Relaxed crystal structures

Zr2BSe2 (P-3m1), relaxed in r2SCAN+rVV10:
{"group": "P-3m1", "cell": {"a": 3.569, "c": 9.354}, "sites": [["Zr", "2d", "1/3", "2/3", 0.152], ["B", "1a", 0, 0, 0], ["Se", "2d", "1/3", "2/3", 0.668]]}

Ta2NSe2 (P-3m1), relaxed in r2SCAN+rVV10:
{"group": "P-3m1", "cell": {"a": 3.362, "c": 8.837}, "sites": [["Ta", "2d", "1/3", "2/3", 0.1235], ["N", "1a", 0, 0, 0], ["Se", "2d", "1/3", "2/3", 0.6813]]}

Hf2NCl2 (P-3m1), relaxed in r2SCAN+rVV10:
{"group": "P-3m1", "cell": {"a": 3.374, "c": 8.77}, "sites": [["Hf", "2d", "1/3", "2/3", 0.1256], ["N", "1a", 0, 0, 0], ["Cl", "2d", "1/3", "2/3", 0.6738]]}

Th2NCl2 (P-3m1), relaxed in r2SCAN+rVV10:
{"group": "P-3m1", "cell": {"a": 3.74, "c": 9.498}, "sites": [["Th", "2d", "1/3", "2/3", 0.1425], ["N", "1a", 0, 0, 0], ["Cl", "2d", "1/3", "2/3", 0.6547]]}
